Relaxed structures: Fd-3m C(110) on P63mc AlN(11-20)

6 cells of C(110) on 2 of AlN(11-20), with [1-10] along [0001]; the film is strained by +0.6% and −1.2% in the plane and +0.1% along its normal. The learned potential PET-MAD placed the film on the substrate, for up to three pairs of terminations. DFT then relaxed up to 6 Å on each side of the interface, with the rest of the substrate held and the rest of the film rigid, and the same atoms of each slab alone.

The strained slab of Fd-3m C(110) alone (C132H12), relaxed in r2SCAN+rVV10:
144
Lattice="4.9718 0 0 0 10.7442 0 0 0 26.88" pbc="T T F"
C 2.285 0.471 6.795
C 4.77 0.472 6.796
C 1.042 1.154 6.795
C 3.527 1.156 6.793
C 2.284 4.051 6.794
C 4.769 4.053 6.798
C 1.041 4.736 6.795
C 3.526 4.737 6.794
C 2.285 7.633 6.795
C 4.77 7.632 6.795
C 1.041 8.317 6.795
C 3.527 8.318 6.794
C 1.039 2.189 7.849
C 3.525 2.189 7.848
C 2.282 3.014 7.846
C 4.768 3.014 7.848
C 1.04 5.771 7.849
C 3.525 5.772 7.847
C 2.281 6.597 7.846
C 4.769 6.596 7.849
C 1.042 9.352 7.848
C 3.528 9.353 7.848
C 2.285 10.178 7.847
C 4.772 10.179 7.848
C 2.291 0.363 9.143
C 4.777 0.363 9.145
C 1.047 1.254 9.143
C 3.535 1.254 9.143
C 2.285 3.944 9.142
C 4.771 3.944 9.143
C 1.042 4.836 9.142
C 3.528 4.836 9.142
C 2.285 7.526 9.142
C 4.773 7.526 9.145
C 1.043 8.418 9.142
C 3.53 8.417 9.142
C 1.043 2.153 10.396
C 3.529 2.153 10.396
C 2.286 3.048 10.396
C 4.772 3.048 10.396
C 1.043 5.734 10.396
C 3.529 5.734 10.396
C 2.286 6.63 10.396
C 4.772 6.63 10.396
C 1.043 9.316 10.396
C 3.529 9.316 10.396
C 2.286 10.211 10.396
C 4.772 10.211 10.396
C 2.286 0.362 11.656
C 4.772 0.362 11.656
C 1.043 1.258 11.656
C 3.529 1.258 11.656
C 2.286 3.944 11.656
C 4.772 3.944 11.656
C 1.043 4.839 11.656
C 3.529 4.839 11.656
C 2.286 7.525 11.656
C 4.772 7.525 11.656
C 1.043 8.42 11.656
C 3.529 8.42 11.656
C 1.043 2.153 12.915
C 3.529 2.153 12.915
C 2.286 3.048 12.915
C 4.772 3.048 12.915
C 1.043 5.734 12.915
C 3.529 5.734 12.915
C 2.286 6.63 12.915
C 4.772 6.63 12.915
C 1.043 9.316 12.915
C 3.529 9.316 12.915
C 2.286 10.211 12.915
C 4.772 10.211 12.915
C 2.286 0.362 14.175
C 4.772 0.362 14.175
C 1.043 1.258 14.175
C 3.529 1.258 14.175
C 2.286 3.944 14.175
C 4.772 3.944 14.175
C 1.043 4.839 14.175
C 3.529 4.839 14.175
C 2.286 7.525 14.175
C 4.772 7.525 14.175
C 1.043 8.42 14.175
C 3.529 8.42 14.175
C 1.043 2.153 15.434
C 3.529 2.153 15.434
C 2.286 3.048 15.434
C 4.772 3.048 15.434
C 1.043 5.734 15.434
C 3.529 5.734 15.434
C 2.286 6.63 15.434
C 4.772 6.63 15.434
C 1.043 9.316 15.434
C 3.529 9.316 15.434
C 2.286 10.211 15.434
C 4.772 10.211 15.434
C 2.285 0.362 16.688
C 4.771 0.362 16.688
C 1.042 1.258 16.688
C 3.528 1.258 16.688
C 2.285 3.943 16.688
C 4.771 3.943 16.688
C 1.042 4.839 16.688
C 3.528 4.839 16.688
C 2.285 7.524 16.688
C 4.771 7.524 16.688
C 1.042 8.421 16.688
C 3.528 8.421 16.688
C 1.043 2.156 17.943
C 3.529 2.156 17.943
C 2.286 3.045 17.944
C 4.772 3.045 17.944
C 1.043 5.737 17.943
C 3.529 5.737 17.943
C 2.286 6.627 17.944
C 4.772 6.627 17.944
C 1.043 9.319 17.943
C 3.529 9.319 17.943
C 2.286 10.208 17.944
C 4.772 10.208 17.944
C 2.285 0.381 19.17
C 4.771 0.381 19.17
C 1.043 1.24 19.169
C 3.529 1.24 19.169
C 2.285 3.963 19.17
C 4.771 3.963 19.17
C 1.043 4.821 19.169
C 3.529 4.821 19.169
C 2.285 7.544 19.17
C 4.771 7.544 19.17
C 1.043 8.402 19.169
C 3.529 8.402 19.169
H 1.042 1.838 20.082
H 3.528 1.838 20.082
H 2.285 3.366 20.084
H 4.771 3.366 20.084
H 1.042 5.419 20.082
H 3.528 5.419 20.082
H 2.285 6.947 20.084
H 4.771 6.947 20.084
H 1.042 9.001 20.082
H 3.528 9.001 20.082
H 2.285 10.528 20.084
H 4.771 10.528 20.084
